Relaxed structures: Pmmn Cu3Sn(001) on Fm-3m MgO(100)

3 cells of Cu3Sn(001) on 8 of MgO(100), with [100] along [001]; the film is strained by +2.2% and −2.3% in the plane and +0.2% along its normal. The learned potential PET-MAD placed the film on the substrate, for up to three pairs of terminations. DFT then relaxed up to 6 Å on each side of the interface, with the rest of the substrate held and the rest of the film rigid, and the same atoms of each slab alone.

The interface (54 Cu, 72 Mg, 72 O and 18 Sn atoms), relaxed in r2SCAN+rVV10:
216
Lattice="2.9591 2.9591 0 -11.8363 11.8363 0 0 0 46.08" pbc="T T F"
O 1.477 1.479 6.918
Mg -0.003 2.959 6.934
Mg 2.956 2.959 6.934
O -1.482 4.438 6.918
O 1.477 4.438 6.918
Mg -2.962 5.918 6.934
Mg -0.003 5.918 6.934
O -4.441 7.397 6.918
O -1.482 7.397 6.918
Mg -5.921 8.877 6.934
Mg -2.962 8.877 6.934
O -7.4 10.357 6.918
O -4.441 10.356 6.918
Mg -8.88 11.836 6.934
Mg -5.921 11.836 6.934
O -7.4 13.316 6.918
Mg 1.477 1.479 9.022
O -0.003 2.958 9.041
O 2.956 2.958 9.041
Mg -1.482 4.439 9.022
Mg 1.477 4.439 9.022
O -2.962 5.918 9.041
O -0.003 5.918 9.041
Mg -4.441 7.397 9.022
Mg -1.482 7.397 9.022
O -5.921 8.877 9.041
O -2.962 8.877 9.041
Mg -7.4 10.357 9.022
Mg -4.441 10.357 9.022
O -8.88 11.836 9.041
O -5.921 11.836 9.041
Mg -7.4 13.316 9.022
O 1.478 1.479 11.134
Mg -0.002 2.959 11.117
Mg 2.957 2.959 11.117
O -1.481 4.438 11.134
O 1.478 4.438 11.134
Mg -2.961 5.918 11.117
Mg -0.002 5.918 11.117
O -4.44 7.397 11.134
O -1.481 7.397 11.134
Mg -5.92 8.877 11.117
Mg -2.961 8.877 11.117
O -7.4 10.356 11.134
O -4.44 10.356 11.134
Mg -8.879 11.836 11.117
Mg -5.92 11.836 11.117
O -7.4 13.315 11.134
O 0 0 13.217
Mg -1.479 1.479 13.217
Mg 1.48 1.48 13.217
O -2.959 2.959 13.217
O 0 2.959 13.217
Mg -4.439 4.439 13.217
Mg -1.48 4.439 13.217
O -5.918 5.918 13.217
O -2.959 5.918 13.217
Mg -7.398 7.398 13.217
Mg -4.439 7.398 13.217
O -8.877 8.877 13.217
O -5.918 8.877 13.217
Mg -10.357 10.357 13.217
Mg -7.398 10.357 13.217
O -8.877 11.836 13.217
Mg 0 0 15.309
O -1.479 1.479 15.309
O 1.48 1.48 15.309
Mg -2.959 2.959 15.309
Mg 0 2.959 15.309
O -4.439 4.439 15.309
O -1.48 4.439 15.309
Mg -5.918 5.918 15.309
Mg -2.959 5.918 15.309
O -7.398 7.398 15.309
O -4.439 7.398 15.309
Mg -8.877 8.877 15.309
Mg -5.918 8.877 15.309
O -10.357 10.357 15.309
O -7.398 10.357 15.309
Mg -8.877 11.836 15.309
O 0 0 17.402
Mg -1.479 1.479 17.402
Mg 1.48 1.48 17.402
O -2.959 2.959 17.402
O 0 2.959 17.402
Mg -4.439 4.439 17.402
Mg -1.48 4.439 17.402
O -5.918 5.918 17.402
O -2.959 5.918 17.402
Mg -7.398 7.398 17.402
Mg -4.439 7.398 17.402
O -8.877 8.877 17.402
O -5.918 8.877 17.402
Mg -10.357 10.357 17.402
Mg -7.398 10.357 17.402
O -8.877 11.836 17.402
Mg -0.002 0.002 19.5
O -1.48 1.48 19.496
Mg -2.957 2.958 19.5
Mg 0 2.959 19.505
O -4.446 4.447 19.504
O -1.483 4.442 19.496
Mg -5.916 5.916 19.506
Mg -2.958 5.917 19.506
O -7.398 7.398 19.51
O -4.446 7.406 19.512
Mg -8.88 8.88 19.505
Mg -5.918 8.877 19.503
O -10.35 10.35 19.504
O -7.39 10.349 19.511
Mg -8.878 11.838 19.506
O -10.354 13.313 19.495
O -0.004 0.004 21.582
Mg -1.48 1.48 21.602
Mg 1.473 1.486 21.604
O -2.957 2.957 21.582
O 0 2.96 21.599
Mg -4.434 4.435 21.603
Mg -1.474 4.433 21.605
O -5.942 5.942 21.628
O -2.966 5.926 21.595
Mg -7.398 7.399 21.578
Mg -4.433 7.393 21.627
O -8.854 8.854 21.625
Mg -10.362 10.362 21.603
Mg -7.404 10.363 21.625
O -8.87 11.83 21.593
O -5.918 8.878 21.651
Mg -0.015 0.015 23.66
O 1.479 1.481 23.665
Mg -2.944 2.944 23.661
O -4.436 4.436 23.692
O -1.48 4.439 23.666
Mg -5.876 5.876 23.727
Mg -2.944 5.904 23.723
O -4.447 7.407 23.708
Mg -8.922 8.923 23.721
Mg -5.919 8.879 23.736
O -10.36 10.36 23.689
O -7.39 10.35 23.706
Mg -8.893 11.852 23.724
O -1.481 1.481 23.759
Mg 0 2.96 23.773
O -7.399 7.401 23.967
Sn -7.414 7.424 26.334
Cu -1.499 1.511 26.549
Sn -3.521 3.535 26.55
Sn -11.317 11.33 26.559
Cu -5.471 5.483 26.892
Cu -9.363 9.376 26.875
Cu 0.873 2.1 27.27
Cu -0.917 3.889 27.261
Cu -4.97 7.941 27.285
Cu -6.907 9.878 27.279
Cu -3.046 6.017 27.356
Cu -8.824 11.797 27.357
Cu -0.533 0.547 28.806
Cu -2.464 2.479 28.8
Cu -4.417 4.431 28.916
Cu -6.502 6.515 28.883
Cu -8.339 8.353 28.878
Cu -10.411 10.425 28.912
Cu -1.96 4.933 29.416
Cu -9.912 12.886 29.415
Cu -5.94 8.913 29.522
Sn -0.019 2.993 29.72
Sn -3.975 6.948 29.675
Sn -7.9 10.873 29.68
Sn -3.455 3.47 31.223
Sn -11.377 11.392 31.221
Sn -7.418 7.432 31.262
Cu -1.498 1.513 31.439
Cu -5.432 5.447 31.429
Cu -9.402 9.416 31.431
Cu 0.949 2.025 32.097
Cu -0.987 3.961 32.098
Cu -2.996 5.97 32.097
Cu -4.933 7.907 32.098
Cu -6.942 9.916 32.097
Cu -8.878 11.852 32.098
Cu -0.493 0.509 33.59
Cu -2.502 2.519 33.59
Cu -4.438 4.454 33.59
Cu -6.447 6.464 33.59
Cu -8.384 8.4 33.59
Cu -10.393 10.409 33.59
Cu -1.992 4.966 34.271
Cu -5.937 8.912 34.271
Cu -9.882 12.857 34.271
Sn -0.018 2.994 34.46
Sn -3.964 6.94 34.46
Sn -7.909 10.885 34.46
Sn -3.47 3.486 35.98
Sn -7.416 7.431 35.98
Sn -11.361 11.377 35.98
Cu -1.5 1.514 36.216
Cu -5.445 5.459 36.216
Cu -9.39 9.404 36.216
Cu 0.92 2.054 36.831
Cu -0.956 3.93 36.83
Cu -3.025 5.999 36.831
Cu -4.901 7.875 36.83
Cu -6.971 9.945 36.831
Cu -8.847 11.82 36.83
Cu -0.488 0.505 38.35
Cu -4.433 4.45 38.35
Cu -8.378 8.396 38.35
Cu -2.505 2.519 38.35
Cu -6.451 6.464 38.35
Cu -10.396 10.41 38.35
Cu -1.989 4.965 38.847
Cu -5.935 8.91 38.847
Cu -9.88 12.855 38.847
Sn -0.02 2.994 39.28
Sn -3.965 6.939 39.28
Sn -7.911 10.885 39.28

The strained slab of Pmmn Cu3Sn(001) alone (54 Cu and 18 Sn atoms), relaxed in r2SCAN+rVV10:
72
Lattice="2.9591 2.9591 0 -11.8363 11.8363 0 0 0 25.92" pbc="T T F"
Sn -3.469 3.502 6.398
Sn -7.414 7.447 6.398
Sn -11.36 11.393 6.398
Cu -1.496 1.529 6.955
Cu -5.441 5.474 6.955
Cu -9.387 9.419 6.955
Cu 0.976 2.016 7.448
Cu -1.009 4.001 7.448
Cu -2.97 5.961 7.448
Cu -4.955 7.946 7.448
Cu -6.915 9.907 7.448
Cu -8.9 11.892 7.448
Cu -0.44 0.472 8.918
Cu -2.553 2.585 8.918
Cu -4.385 4.418 8.918
Cu -6.498 6.531 8.918
Cu -8.331 8.363 8.918
Cu -10.444 10.476 8.918
Cu -1.989 4.981 9.607
Cu -5.935 8.927 9.607
Cu -9.88 12.872 9.607
Sn -0.017 3.008 9.779
Sn -3.962 6.954 9.779
Sn -7.908 10.899 9.779
Sn -3.468 3.501 11.33
Sn -7.414 7.447 11.33
Sn -11.359 11.392 11.33
Cu -1.496 1.529 11.529
Cu -5.441 5.474 11.529
Cu -9.387 9.419 11.529
Cu 0.952 2.04 12.197
Cu -0.985 3.977 12.198
Cu -2.994 5.985 12.197
Cu -4.93 7.922 12.198
Cu -6.939 9.931 12.197
Cu -8.876 11.867 12.198
Cu -0.49 0.524 13.689
Cu -2.499 2.534 13.689
Cu -4.436 4.47 13.689
Cu -6.444 6.479 13.689
Cu -8.381 8.415 13.689
Cu -10.39 10.425 13.689
Cu -1.989 4.981 14.37
Cu -5.934 8.927 14.37
Cu -9.88 12.872 14.37
Sn -0.016 3.009 14.559
Sn -3.961 6.955 14.559
Sn -7.906 10.9 14.559
Sn -3.468 3.501 16.079
Sn -7.413 7.446 16.079
Sn -11.358 11.392 16.079
Cu -1.497 1.529 16.315
Cu -5.442 5.474 16.315
Cu -9.388 9.42 16.315
Cu 0.923 2.069 16.93
Cu -0.953 3.945 16.929
Cu -3.023 6.014 16.93
Cu -4.899 7.89 16.929
Cu -6.968 9.96 16.93
Cu -8.844 11.836 16.929
Cu -0.485 0.52 18.449
Cu -2.503 2.534 18.45
Cu -4.43 4.466 18.449
Cu -6.448 6.48 18.45
Cu -8.376 8.411 18.449
Cu -10.393 10.425 18.45
Cu -1.987 4.98 18.946
Cu -5.932 8.925 18.946
Cu -9.878 12.871 18.946
Sn -0.017 3.009 19.379
Sn -3.963 6.955 19.379
Sn -7.908 10.9 19.379
